Relaxed crystal structures

Y3Pt (Pnma), relaxed in r2SCAN:
{"group": "Pnma", "cell": {"a": 7.091, "b": 9.761, "c": 6.48}, "sites": [["Y", "4c", 0.03, 0.25, 0.138], ["Y", "8d", 0.173, 0.0638, 0.6798], ["Pt", "4c", 0.3826, 0.25, 0.9467]]}

Y3Re (Pnma), relaxed in r2SCAN:
{"group": "Pnma", "cell": {"a": 7.584, "b": 9.13, "c": 6.267}, "sites": [["Y", "4c", 0.0442, 0.25, 0.1275], ["Y", "8d", 0.1731, 0.064, 0.6534], ["Re", "4c", 0.3821, 0.25, 0.954]]}

LuY2Tc (Pnma), relaxed in r2SCAN:
{"group": "Pnma", "cell": {"a": 7.334, "b": 9.168, "c": 6.239}, "sites": [["Lu", "4c", 0.0477, 0.25, 0.1339], ["Y", "8d", 0.1776, 0.0643, 0.6611], ["Tc", "4c", 0.3876, 0.25, 0.9691]]}

Y2ZrTc (Pnma), relaxed in r2SCAN:
{"group": "Pnma", "cell": {"a": 7.084, "b": 9.139, "c": 6.272}, "sites": [["Zr", "4c", 0.0506, 0.25, 0.1273], ["Y", "8d", 0.1812, 0.0637, 0.6698], ["Tc", "4c", 0.3809, 0.25, 0.9989]]}
